Relaxed structures from a DFT study of interstitial O at the intrinsic stacking fault on (111) in Ag (Fm-3m)

They can include metastable forms, forms that only their symmetry keeps from distorting, and reference structures, such as a clean host or a free molecule. Many lattices were held, and may come from another functional. Learned potentials proposed many of the starting structures, and made any amorphous part.

A periodic cell with the fault and a point defect at one site (132 Ag and 1 O atoms), relaxed in r2SCAN:
133
Lattice="8.7106 -5.0291 0 0 10.0582 0 0 0 26.1051" pbc="T T T"
Ag 5.807 -3.352 2.353
Ag 4.354 -0.838 2.353
Ag 7.257 -0.837 2.354
Ag 0 1.676 2.35
Ag 2.903 1.676 2.35
Ag 5.807 1.677 2.353
Ag 8.71 1.676 2.353
Ag 1.451 4.191 2.35
Ag 4.357 4.192 2.354
Ag 7.259 4.191 2.353
Ag 2.904 6.705 2.353
Ag 1.451 9.218 2.354
Ag 7.258 -4.191 4.717
Ag 5.803 -1.675 4.721
Ag 8.71 -1.676 4.713
Ag 1.451 0.838 4.713
Ag 4.355 0.838 4.717
Ag 7.256 0.841 4.721
Ag 8.71 3.349 4.721
Ag 2.904 3.353 4.713
Ag 5.81 3.354 4.721
Ag 1.451 5.868 4.717
Ag 4.358 5.87 4.721
Ag 2.904 8.378 4.721
Ag 4.355 -2.514 7.098
Ag 7.255 -2.511 7.076
Ag 2.902 -0.004 7.076
Ag 5.8 0.004 7.09
Ag 8.706 0.001 7.076
Ag 1.451 2.515 7.075
Ag 4.358 2.518 7.076
Ag 7.259 2.515 7.098
Ag 2.907 5.03 7.076
Ag 5.813 5.033 7.09
Ag 1.451 7.536 7.09
Ag 0.001 10.054 7.076
Ag 8.707 -3.354 9.433
Ag 7.233 -0.824 9.43
Ag 2.906 1.675 9.433
Ag 1.451 4.195 9.433
Ag 4.38 4.205 9.43
Ag 1.451 9.191 9.43
Ag 5.816 -3.342 9.461
Ag 4.341 -0.835 9.461
Ag 5.797 1.687 9.461
Ag 8.706 1.663 9.461
Ag 7.272 4.194 9.461
Ag 2.908 6.692 9.461
Ag 8.579 -1.601 11.726
Ag 1.451 0.687 11.726
Ag 3.034 3.428 11.726
Ag 7.259 -4.191 11.842
Ag 5.78 -1.671 11.843
Ag 4.355 0.838 11.842
Ag 7.24 0.859 11.843
Ag 8.702 3.327 11.843
Ag 5.834 3.358 11.843
Ag 1.451 5.867 11.842
Ag 4.373 5.888 11.843
Ag 2.912 8.356 11.843
O 1.451 2.515 13.04
Ag 4.373 -0.859 14.237
Ag 1.451 -0.838 14.238
Ag 7.259 -0.838 14.238
Ag 5.834 1.671 14.237
Ag 8.702 1.703 14.237
Ag 4.355 4.191 14.238
Ag 7.24 4.17 14.237
Ag 2.912 6.732 14.237
Ag 5.78 6.7 14.237
Ag 8.579 -3.428 14.354
Ag 3.034 1.601 14.354
Ag 1.451 4.342 14.354
Ag 2.908 -1.663 16.619
Ag 5.816 -1.687 16.619
Ag 8.707 -1.674 16.647
Ag 1.451 0.835 16.647
Ag 4.38 0.824 16.65
Ag 7.272 0.835 16.619
Ag 5.797 3.342 16.619
Ag 2.906 3.355 16.647
Ag 8.706 3.366 16.619
Ag 1.451 5.896 16.65
Ag 4.341 5.864 16.619
Ag 7.233 5.853 16.65
Ag 4.355 -2.514 18.982
Ag 7.255 -2.518 19.005
Ag 2.907 -0.001 19.005
Ag 5.813 -0.004 18.99
Ag 1.451 2.515 19.005
Ag 4.358 2.512 19.005
Ag 7.259 2.515 18.982
Ag 0.001 5.033 19.005
Ag 2.902 5.033 19.005
Ag 5.8 5.025 18.99
Ag 8.706 5.028 19.005
Ag 1.451 7.551 18.99
Ag 8.71 -3.353 21.368
Ag 1.451 -0.838 21.364
Ag 4.358 -0.841 21.36
Ag 7.258 -0.838 21.364
Ag 2.904 1.676 21.368
Ag 5.81 1.675 21.36
Ag 8.71 1.68 21.36
Ag 1.451 4.192 21.368
Ag 4.355 4.191 21.364
Ag 7.256 4.189 21.36
Ag 2.904 6.709 21.36
Ag 5.803 6.704 21.36
Ag 2.904 -1.676 23.727
Ag 5.807 -1.677 23.727
Ag 1.451 0.838 23.73
Ag 4.357 0.837 23.726
Ag 7.259 0.839 23.727
Ag 0 3.353 23.73
Ag 2.903 3.353 23.73
Ag 5.807 3.352 23.727
Ag 8.71 3.353 23.727
Ag 1.451 5.869 23.726
Ag 4.354 5.868 23.727
Ag 7.257 5.866 23.726
Ag 4.355 -2.514 26.093
Ag 7.258 -2.514 26.093
Ag -0.001 0 26.093
Ag 2.903 0 26.093
Ag 5.807 0 26.093
Ag 1.451 2.515 26.093
Ag 4.355 2.515 26.093
Ag 7.259 2.515 26.093
Ag -0.001 5.03 26.093
Ag 2.903 5.03 26.093
Ag 5.807 5.029 26.093
Ag 1.451 7.544 26.093

A periodic cell with the fault and a point defect at one site (132 Ag and 1 O atoms), relaxed in r2SCAN:
133
Lattice="8.7106 -5.0291 0 0 10.0582 0 0 0 26.1051" pbc="T T T"
Ag -0.001 0 -0.001
Ag 5.806 -3.352 2.36
Ag 1.451 -0.838 2.361
Ag 4.355 -0.84 2.36
Ag 7.26 -0.837 2.36
Ag -0.001 1.677 2.361
Ag 2.904 1.677 2.36
Ag 5.805 1.677 2.36
Ag 1.45 4.192 2.36
Ag 4.354 4.189 2.36
Ag 7.258 4.191 2.361
Ag -0.001 6.705 2.36
Ag 2.905 6.707 2.36
Ag 7.259 -4.191 4.724
Ag 2.904 -1.677 4.726
Ag 5.807 -1.676 4.724
Ag 1.451 0.838 4.724
Ag 4.354 0.838 4.724
Ag 7.258 0.839 4.724
Ag -0.001 3.354 4.726
Ag 2.902 3.353 4.724
Ag 5.805 3.352 4.726
Ag 1.452 5.868 4.724
Ag 4.355 5.867 4.724
Ag -0.001 8.382 4.724
Ag 4.355 -2.514 7.084
Ag 7.257 -2.513 7.092
Ag -0.001 0 7.089
Ag 2.904 0.001 7.092
Ag 5.806 0 7.09
Ag 1.453 2.516 7.092
Ag 4.355 2.515 7.084
Ag 7.258 2.513 7.092
Ag -0.001 5.029 7.084
Ag 2.903 5.029 7.09
Ag 5.805 5.03 7.092
Ag 1.451 7.542 7.092
Ag 5.802 -3.35 9.454
Ag 1.453 -0.839 9.451
Ag 4.36 -0.841 9.454
Ag 7.258 -0.832 9.454
Ag -0.001 1.679 9.451
Ag 2.908 1.679 9.454
Ag 5.801 1.673 9.454
Ag 1.451 4.197 9.454
Ag 4.349 4.188 9.454
Ag 7.256 4.19 9.451
Ag -0.001 6.7 9.454
Ag 2.908 6.703 9.454
Ag 7.256 -4.189 11.808
Ag 2.933 -1.694 11.8
Ag 5.822 -1.679 11.835
Ag 1.454 0.84 11.808
Ag 4.344 0.827 11.835
Ag 7.254 0.853 11.835
Ag 2.888 3.35 11.835
Ag 5.776 3.335 11.8
Ag -0.001 3.388 11.8
Ag 1.456 5.882 11.835
Ag 4.365 5.856 11.835
Ag -0.001 8.379 11.808
Ag 1.596 -0.922 14.093
Ag -0.001 1.844 14.093
Ag 7.113 4.108 14.093
Ag 5.812 -3.355 14.223
Ag 4.388 -0.848 14.224
Ag 7.25 -0.804 14.224
Ag 2.898 1.674 14.223
Ag 5.781 1.652 14.224
Ag 1.46 4.225 14.224
Ag 4.321 4.182 14.224
Ag -0.001 6.712 14.223
Ag 2.928 6.682 14.224
O -0.001 0 15.35
Ag 2.903 -1.676 16.614
Ag 5.794 -1.658 16.617
Ag 4.376 0.84 16.617
Ag 7.249 0.819 16.617
Ag -0.001 3.353 16.614
Ag 2.915 3.371 16.617
Ag 5.806 3.353 16.614
Ag 1.46 5.848 16.617
Ag 4.333 5.869 16.617
Ag 7.144 -4.125 16.721
Ag 1.565 0.904 16.721
Ag -0.001 8.25 16.721
Ag 4.357 -2.515 18.997
Ag 7.259 -2.497 19.015
Ag -0.001 0 19.007
Ag 2.918 -0.009 19.015
Ag 5.806 0 19.002
Ag 1.45 2.532 19.015
Ag 4.353 2.514 18.997
Ag 7.243 2.507 19.015
Ag -0.001 5.032 18.997
Ag 2.903 5.029 19.002
Ag 5.792 5.02 19.015
Ag 1.467 7.536 19.015
Ag 5.804 -3.351 21.372
Ag 1.453 -0.839 21.374
Ag 4.358 -0.84 21.369
Ag 7.258 -0.834 21.369
Ag -0.001 1.679 21.374
Ag 2.906 1.678 21.372
Ag 5.803 1.675 21.369
Ag 1.451 4.195 21.369
Ag 4.351 4.189 21.369
Ag 7.257 4.19 21.374
Ag -0.001 6.702 21.372
Ag 2.907 6.704 21.369
Ag 7.259 -4.191 23.738
Ag 2.904 -1.677 23.735
Ag 5.808 -1.675 23.735
Ag 1.45 0.838 23.738
Ag 4.355 0.837 23.735
Ag 7.257 0.839 23.735
Ag -0.001 3.355 23.735
Ag 2.902 3.354 23.735
Ag 5.805 3.352 23.735
Ag 1.453 5.868 23.735
Ag 4.354 5.866 23.735
Ag -0.001 8.383 23.738
Ag 4.356 -2.515 26.097
Ag 7.258 -2.513 26.102
Ag 2.904 0 26.102
Ag 5.806 0 26.102
Ag 1.451 2.516 26.102
Ag 4.353 2.514 26.097
Ag 7.257 2.514 26.102
Ag -0.001 5.031 26.097
Ag 2.903 5.029 26.102
Ag 5.806 5.029 26.102
Ag 1.452 7.544 26.102

A periodic cell with the fault and a point defect at one site (132 Ag and 1 O atoms), relaxed in r2SCAN:
133
Lattice="8.7106 -5.0291 0 0 10.0582 0 0 0 26.1051" pbc="T T T"
Ag 2.903 0.001 0.003
Ag 1.452 2.515 0.003
Ag 4.354 2.515 0.003
Ag 5.807 -3.352 2.357
Ag 8.709 -3.353 2.36
Ag 4.356 -0.839 2.36
Ag 7.257 -0.837 2.36
Ag 2.903 1.677 2.361
Ag 5.808 1.676 2.36
Ag 1.451 4.193 2.36
Ag 4.355 4.193 2.36
Ag 7.259 4.192 2.36
Ag 0 6.706 2.357
Ag 2.903 6.705 2.36
Ag 1.45 9.219 2.36
Ag 7.258 -4.188 4.721
Ag 5.805 -1.677 4.721
Ag 8.707 -1.674 4.72
Ag 1.451 0.838 4.718
Ag 4.355 0.838 4.718
Ag 7.259 0.841 4.721
Ag 2.903 3.353 4.718
Ag 5.81 3.355 4.72
Ag 1.449 5.867 4.721
Ag 4.357 5.867 4.721
Ag 0.001 8.381 4.721
Ag 2.903 8.379 4.72
Ag 7.252 -2.51 7.087
Ag 2.903 -0.005 7.074
Ag 5.808 0 7.083
Ag 8.703 0.004 7.087
Ag 1.447 2.517 7.074
Ag 4.359 2.517 7.074
Ag 7.265 2.519 7.087
Ag 2.903 5.031 7.083
Ag 5.813 5.033 7.087
Ag 8.709 5.029 7.083
Ag 1.452 7.536 7.087
Ag 4.354 7.536 7.087
Ag 8.699 -3.346 9.435
Ag 4.355 -0.851 9.435
Ag 2.903 1.677 9.417
Ag 5.818 1.683 9.435
Ag 1.44 4.198 9.435
Ag 4.366 4.198 9.435
Ag 1.451 9.207 9.435
Ag 5.807 -3.352 9.458
Ag 7.257 -0.837 9.463
Ag 7.259 4.192 9.463
Ag 0 6.706 9.458
Ag 2.903 6.705 9.463
Ag 1.41 0.815 11.745
Ag 4.396 0.815 11.745
Ag 2.903 3.401 11.745
Ag 2.903 -1.659 11.84
Ag 5.82 -1.682 11.83
Ag 7.27 0.83 11.83
Ag 0.015 3.344 11.84
Ag 5.792 3.344 11.84
Ag 8.697 3.347 11.83
Ag 1.453 5.882 11.83
Ag 4.353 5.882 11.83
Ag 7.247 5.859 11.83
Ag 2.903 1.677 13.858
Ag 5.807 -3.352 14.206
Ag 8.696 -3.368 14.21
Ag 4.375 -0.842 14.21
Ag 7.279 -0.85 14.222
Ag 5.82 1.661 14.21
Ag 1.458 4.211 14.21
Ag 4.348 4.211 14.21
Ag 7.238 4.179 14.222
Ag 0 6.706 14.206
Ag 2.903 6.73 14.222
Ag 1.431 9.216 14.21
O 2.903 1.677 15.97
Ag 5.869 -1.724 16.61
Ag 2.903 -1.646 16.614
Ag 7.331 0.808 16.61
Ag 0.025 3.338 16.614
Ag 5.781 3.338 16.614
Ag 8.648 3.305 16.61
Ag 7.186 5.837 16.61
Ag 1.441 5.945 16.61
Ag 4.365 5.945 16.61
Ag 1.196 0.691 16.74
Ag 4.611 0.691 16.74
Ag 2.903 3.648 16.74
Ag 4.364 -2.484 18.994
Ag 7.28 -2.537 18.994
Ag 2.903 0 19.025
Ag 1.451 2.515 19.025
Ag 4.355 2.515 19.025
Ag 7.237 2.492 18.994
Ag 0.03 5.022 18.994
Ag 5.776 5.022 18.994
Ag 1.442 7.574 18.994
Ag 5.861 -0.031 19.066
Ag 8.656 4.998 19.066
Ag 2.903 5.092 19.066
Ag 5.807 -3.352 21.354
Ag 8.707 -3.357 21.388
Ag 4.361 -0.838 21.388
Ag 7.277 -0.849 21.382
Ag 2.903 1.677 21.378
Ag 5.809 1.672 21.388
Ag 1.454 4.196 21.388
Ag 4.352 4.196 21.388
Ag 7.239 4.18 21.382
Ag 0 6.706 21.354
Ag 2.903 6.728 21.382
Ag 1.446 9.22 21.388
Ag 2.903 -1.672 23.745
Ag 5.809 -1.68 23.737
Ag 1.452 0.839 23.746
Ag 4.354 0.839 23.746
Ag 7.262 0.838 23.737
Ag 8.708 3.35 23.737
Ag 0.003 3.351 23.745
Ag 2.903 3.352 23.746
Ag 5.803 3.351 23.745
Ag 1.449 5.871 23.737
Ag 4.357 5.871 23.737
Ag 7.254 5.867 23.737
Ag 4.356 -2.513 26.101
Ag 7.259 -2.515 26.101
Ag 5.809 -0.001 26.1
Ag 7.258 2.514 26.101
Ag 0.001 5.029 26.101
Ag 2.903 5.032 26.1
Ag 5.805 5.029 26.101
Ag 8.708 5.028 26.1
Ag 1.451 7.545 26.101

A periodic cell with the fault and a point defect at one site (132 Ag and 1 O atoms), relaxed in r2SCAN:
133
Lattice="8.7106 -5.0291 0 0 10.0582 0 0 0 26.1051" pbc="T T T"
Ag 4.356 -2.513 0.002
Ag 7.258 -2.516 0.002
Ag 2.903 0.001 0.006
Ag 5.808 -0.001 0.004
Ag 1.452 2.515 0.006
Ag 4.354 2.515 0.006
Ag 7.258 2.513 0.002
Ag 0.001 5.03 0.002
Ag 2.903 5.032 0.004
Ag 5.805 5.03 0.002
Ag 8.708 5.028 0.004
Ag 1.449 7.545 0.002
Ag 5.806 -3.352 2.367
Ag 8.709 -3.353 2.368
Ag 1.45 -0.838 2.368
Ag 4.355 -0.838 2.368
Ag 7.259 -0.839 2.365
Ag 2.903 1.677 2.371
Ag 5.807 1.676 2.368
Ag 8.71 1.677 2.367
Ag 1.451 4.192 2.368
Ag 4.354 4.192 2.368
Ag 7.256 4.191 2.365
Ag 2.903 6.708 2.365
Ag 2.903 -1.676 4.731
Ag 5.807 -1.676 4.73
Ag 1.451 0.839 4.733
Ag 4.355 0.839 4.733
Ag 7.258 0.838 4.73
Ag -0.001 3.353 4.731
Ag 2.903 3.354 4.733
Ag 5.806 3.353 4.731
Ag 8.708 3.353 4.73
Ag 1.452 5.869 4.73
Ag 4.354 5.869 4.73
Ag 7.258 5.867 4.73
Ag 4.355 -2.513 7.094
Ag 7.259 -2.515 7.094
Ag 2.903 0.001 7.096
Ag 5.807 0 7.095
Ag 1.451 2.515 7.096
Ag 4.354 2.515 7.096
Ag 7.257 2.514 7.094
Ag 0 5.03 7.094
Ag 2.903 5.031 7.095
Ag 5.805 5.03 7.094
Ag 8.709 5.029 7.095
Ag 1.45 7.545 7.094
Ag 5.806 -3.352 9.457
Ag 8.709 -3.353 9.46
Ag 1.45 -0.838 9.46
Ag 4.355 -0.838 9.46
Ag 7.259 -0.838 9.454
Ag 2.903 1.677 9.461
Ag 5.807 1.676 9.46
Ag 8.71 1.677 9.457
Ag 1.451 4.192 9.46
Ag 4.354 4.192 9.46
Ag 7.257 4.191 9.454
Ag 2.903 6.707 9.454
Ag 2.903 -1.677 11.823
Ag 5.811 -1.677 11.824
Ag 8.709 -1.675 11.823
Ag 1.449 0.838 11.829
Ag 4.356 0.838 11.829
Ag 7.261 0.835 11.824
Ag 2.903 3.355 11.829
Ag 5.807 3.354 11.823
Ag 8.705 3.352 11.824
Ag 1.452 5.872 11.824
Ag 4.353 5.872 11.824
Ag 7.255 5.864 11.824
Ag 5.806 -3.352 14.2
Ag 8.693 -3.343 14.188
Ag 4.354 -0.857 14.188
Ag 7.255 -0.836 14.206
Ag 2.903 1.677 14.199
Ag 5.823 1.686 14.188
Ag 8.71 1.677 14.2
Ag 1.434 4.201 14.188
Ag 4.371 4.201 14.188
Ag 7.261 4.193 14.206
Ag 2.903 6.703 14.206
Ag 1.451 9.201 14.188
Ag 1.319 0.763 16.484
Ag 4.486 0.763 16.484
Ag 2.903 3.505 16.484
Ag 5.823 -1.697 16.594
Ag 8.709 -1.675 16.594
Ag 7.284 0.835 16.594
Ag 8.693 3.332 16.594
Ag 5.807 3.354 16.594
Ag 1.441 5.893 16.594
Ag 4.364 5.893 16.594
Ag 7.232 5.864 16.594
Ag 2.903 8.381 16.594
O 2.903 1.677 17.788
Ag 7.234 -2.512 18.985
Ag 5.809 -0.001 18.988
Ag 8.696 0.02 18.985
Ag 7.282 2.517 18.985
Ag 2.903 5.033 18.988
Ag 5.82 5.049 18.985
Ag 8.707 5.028 18.988
Ag 1.441 7.522 18.985
Ag 4.365 7.522 18.985
Ag 2.903 -0.147 19.102
Ag 1.323 2.589 19.102
Ag 4.482 2.589 19.102
Ag 5.806 -3.352 21.374
Ag 8.693 -3.362 21.392
Ag 4.371 -0.847 21.392
Ag 7.262 -0.84 21.369
Ag 2.903 1.677 21.387
Ag 5.823 1.667 21.392
Ag 8.71 1.677 21.374
Ag 1.451 4.211 21.392
Ag 4.354 4.211 21.392
Ag 7.254 4.189 21.369
Ag 2.903 6.711 21.369
Ag 1.434 9.211 21.392
Ag 5.812 -1.678 23.743
Ag 8.709 -1.675 23.745
Ag 1.448 0.837 23.749
Ag 4.357 0.837 23.749
Ag 7.263 0.835 23.743
Ag 2.903 3.356 23.749
Ag 5.807 3.354 23.745
Ag 8.704 3.351 23.743
Ag 1.452 5.874 23.743
Ag 4.354 5.874 23.743
Ag 7.253 5.864 23.743
Ag 2.903 8.381 23.745

A periodic cell with the fault and a point defect at one site (132 Ag and 1 O atoms), relaxed in r2SCAN:
133
Lattice="8.7106 -5.0291 0 0 10.0582 0 0 0 26.1051" pbc="T T T"
O 1.452 0.838 1.178
Ag 4.358 -0.839 2.374
Ag 7.244 -0.818 2.372
Ag 5.832 1.679 2.372
Ag 8.701 1.653 2.372
Ag 1.452 4.193 2.374
Ag 4.37 4.211 2.372
Ag 7.257 4.19 2.374
Ag 2.914 6.682 2.372
Ag 5.782 6.708 2.372
Ag 8.581 -3.278 2.488
Ag 3.033 1.751 2.488
Ag 1.452 9.07 2.488
Ag 2.921 -1.686 4.778
Ag 5.811 -1.679 4.755
Ag 1.452 0.838 4.772
Ag 4.372 0.828 4.778
Ag 7.259 0.838 4.761
Ag 8.694 3.343 4.778
Ag 0.001 3.372 4.778
Ag 2.904 3.372 4.778
Ag 5.804 3.351 4.755
Ag 1.452 5.871 4.755
Ag 4.356 5.867 4.761
Ag 7.242 5.857 4.778
Ag 4.361 -2.517 7.129
Ag 7.258 -2.514 7.132
Ag 2.906 -0.002 7.134
Ag 5.812 -0.003 7.129
Ag 1.452 2.518 7.134
Ag 4.357 2.515 7.132
Ag 7.254 2.512 7.129
Ag 0.001 5.034 7.129
Ag 2.903 5.034 7.129
Ag 5.803 5.026 7.129
Ag 8.708 5.028 7.134
Ag 1.452 7.542 7.132
Ag 1.452 -0.837 9.496
Ag 4.357 -0.839 9.495
Ag 7.26 -0.838 9.494
Ag 0.001 1.676 9.496
Ag 2.903 1.676 9.496
Ag 5.807 1.675 9.494
Ag 8.71 1.677 9.494
Ag 1.452 4.193 9.495
Ag 4.354 4.192 9.494
Ag 7.258 4.19 9.495
Ag 2.905 6.706 9.494
Ag 5.807 6.704 9.494
Ag 7.258 -4.191 11.862
Ag 2.905 -1.677 11.862
Ag 5.809 -1.677 11.86
Ag 1.452 0.838 11.865
Ag 4.356 0.838 11.862
Ag 7.259 0.838 11.862
Ag 0 3.354 11.862
Ag 2.904 3.354 11.862
Ag 5.806 3.352 11.86
Ag 1.452 5.869 11.86
Ag 4.356 5.867 11.862
Ag -0.001 8.381 11.862
Ag 5.807 -3.352 14.233
Ag 1.452 -0.839 14.233
Ag 4.356 -0.838 14.233
Ag 7.258 -0.838 14.233
Ag -0.001 1.677 14.233
Ag 2.905 1.677 14.233
Ag 5.808 1.677 14.233
Ag 1.452 4.191 14.233
Ag 4.357 4.191 14.233
Ag 7.259 4.191 14.233
Ag 0.001 6.705 14.233
Ag 2.903 6.705 14.233
Ag 7.258 -4.191 16.599
Ag 2.904 -1.677 16.599
Ag 5.806 -1.676 16.602
Ag 1.452 0.838 16.597
Ag 4.356 0.838 16.599
Ag 7.259 0.838 16.599
Ag 0 3.353 16.599
Ag 2.904 3.353 16.599
Ag 5.808 3.353 16.602
Ag 1.452 5.866 16.602
Ag 4.356 5.867 16.599
Ag 0 8.381 16.599
Ag 7.258 -2.514 18.963
Ag 0.001 0 18.962
Ag 2.903 0 18.962
Ag 5.807 0.001 18.964
Ag 8.71 -0.001 18.964
Ag 1.452 2.514 18.962
Ag 4.357 2.515 18.963
Ag 7.26 2.514 18.964
Ag 2.905 5.028 18.964
Ag 5.807 5.03 18.964
Ag 1.452 7.542 18.963
Ag 4.354 7.543 18.964
Ag 8.709 -3.351 21.324
Ag 5.803 -3.35 21.329
Ag 4.357 -0.839 21.326
Ag 7.254 -0.836 21.329
Ag 2.906 1.678 21.324
Ag 5.811 1.679 21.329
Ag 1.452 4.193 21.326
Ag 4.36 4.193 21.329
Ag 7.258 4.19 21.326
Ag 0.001 6.7 21.329
Ag 2.903 6.7 21.329
Ag 1.452 9.217 21.324
Ag 7.243 -4.181 23.681
Ag 5.804 -1.675 23.702
Ag 8.694 -1.667 23.681
Ag 1.452 0.838 23.687
Ag 4.372 0.848 23.681
Ag 7.259 0.838 23.697
Ag 2.92 3.362 23.681
Ag 5.811 3.355 23.702
Ag 1.452 5.863 23.702
Ag 4.356 5.867 23.697
Ag 0 8.363 23.681
Ag 2.904 8.363 23.681
Ag 3.033 -0.075 25.972
Ag 1.452 2.664 25.972
Ag 8.582 4.954 25.972
Ag 7.257 -2.514 26.084
Ag 5.832 -0.003 26.086
Ag 8.701 0.023 26.086
Ag 4.357 2.516 26.084
Ag 7.244 2.494 26.086
Ag 5.782 5.026 26.086
Ag 2.914 5.052 26.086
Ag 1.452 7.541 26.084
Ag 4.371 7.523 26.086

A periodic cell with the fault and a point defect at one site (132 Ag and 1 O atoms), relaxed in r2SCAN:
133
Lattice="8.7106 -5.0291 0 0 10.0582 0 0 0 26.1051" pbc="T T T"
O 2.904 1.676 0.627
Ag 5.807 -3.353 2.384
Ag 8.699 -3.347 2.382
Ag 4.356 -0.851 2.382
Ag 7.247 -0.831 2.368
Ag 5.819 1.682 2.382
Ag 1.441 4.198 2.382
Ag 4.366 4.198 2.382
Ag 7.271 4.198 2.368
Ag 0 6.706 2.384
Ag 2.904 6.692 2.368
Ag 1.451 9.207 2.382
Ag 2.904 1.676 2.74
Ag 2.904 -1.666 4.746
Ag 0.009 3.348 4.746
Ag 5.798 3.348 4.746
Ag 5.821 -1.683 4.753
Ag 1.406 0.811 4.842
Ag 4.402 0.811 4.842
Ag 7.271 0.83 4.753
Ag 8.698 3.346 4.753
Ag 2.904 3.406 4.842
Ag 1.453 5.882 4.753
Ag 4.355 5.882 4.753
Ag 7.247 5.859 4.753
Ag 4.357 -2.506 7.119
Ag 7.266 -2.521 7.119
Ag 5.826 -0.011 7.149
Ag 7.252 2.508 7.119
Ag 0.009 5.026 7.119
Ag 5.799 5.026 7.119
Ag 8.692 5.018 7.149
Ag 2.904 5.051 7.149
Ag 1.45 7.553 7.119
Ag 2.904 -0.006 7.159
Ag 1.447 2.517 7.159
Ag 4.361 2.517 7.159
Ag 5.807 -3.353 9.483
Ag 8.707 -3.357 9.503
Ag 4.361 -0.84 9.503
Ag 7.269 -0.844 9.497
Ag 2.904 1.676 9.511
Ag 5.812 1.672 9.503
Ag 1.453 4.197 9.503
Ag 4.354 4.197 9.503
Ag 7.249 4.185 9.497
Ag 0 6.706 9.483
Ag 2.904 6.717 9.497
Ag 1.446 9.218 9.503
Ag 2.904 -1.675 11.865
Ag 5.81 -1.68 11.862
Ag 1.45 0.837 11.869
Ag 4.357 0.837 11.869
Ag 7.263 0.838 11.862
Ag 8.708 3.349 11.862
Ag 0.001 3.352 11.865
Ag 2.904 3.355 11.869
Ag 5.806 3.352 11.865
Ag 1.45 5.871 11.862
Ag 4.357 5.871 11.862
Ag 7.255 5.867 11.862
Ag 5.807 -3.353 14.236
Ag 8.708 -3.351 14.233
Ag 4.356 -0.841 14.233
Ag 7.258 -0.837 14.233
Ag 2.904 1.676 14.232
Ag 5.81 1.678 14.233
Ag 1.45 4.193 14.233
Ag 4.358 4.193 14.233
Ag 7.26 4.192 14.233
Ag 0 6.706 14.236
Ag 2.904 6.704 14.233
Ag 1.452 9.217 14.233
Ag 7.26 -4.19 16.6
Ag 5.806 -1.676 16.6
Ag 8.709 -1.675 16.601
Ag 1.452 0.839 16.593
Ag 4.355 0.839 16.593
Ag 7.258 0.839 16.6
Ag 2.904 3.352 16.593
Ag 5.809 3.354 16.601
Ag 1.451 5.866 16.6
Ag 4.356 5.866 16.6
Ag 0.001 8.382 16.6
Ag 2.904 8.379 16.601
Ag 7.255 -2.514 18.964
Ag 0.003 0.002 18.955
Ag 2.904 0.001 18.955
Ag 5.804 0.002 18.955
Ag 8.709 0.003 18.964
Ag 1.453 2.514 18.955
Ag 4.354 2.514 18.955
Ag 7.263 2.515 18.964
Ag 2.904 5.025 18.955
Ag 5.809 5.032 18.964
Ag 1.45 7.54 18.964
Ag 4.357 7.54 18.964
Ag 5.807 -3.353 21.345
Ag 8.708 -3.348 21.313
Ag 4.352 -0.843 21.313
Ag 7.24 -0.827 21.318
Ag 2.904 1.676 21.323
Ag 5.81 1.681 21.313
Ag 1.446 4.191 21.313
Ag 4.361 4.191 21.313
Ag 7.278 4.202 21.318
Ag 0 6.706 21.345
Ag 2.904 6.683 21.318
Ag 1.455 9.215 21.313
Ag 8.656 -1.645 23.633
Ag 5.862 3.384 23.633
Ag 2.904 8.319 23.633
Ag 7.281 -4.168 23.704
Ag 5.777 -1.669 23.704
Ag 1.452 0.838 23.675
Ag 4.356 0.838 23.675
Ag 7.238 0.861 23.704
Ag 2.904 3.353 23.675
Ag 1.443 5.837 23.704
Ag 4.365 5.837 23.704
Ag 0.031 8.389 23.704
Ag 2.904 -0.295 25.96
Ag 1.196 2.662 25.96
Ag 4.611 2.662 25.96
Ag 7.188 -2.487 26.089
Ag 0.022 0.013 26.085
Ag 5.785 0.013 26.085
Ag 8.651 0.048 26.089
Ag 7.33 2.543 26.089
Ag 2.904 5.004 26.085
Ag 5.867 5.077 26.089
Ag 1.441 7.468 26.089
Ag 4.367 7.468 26.089
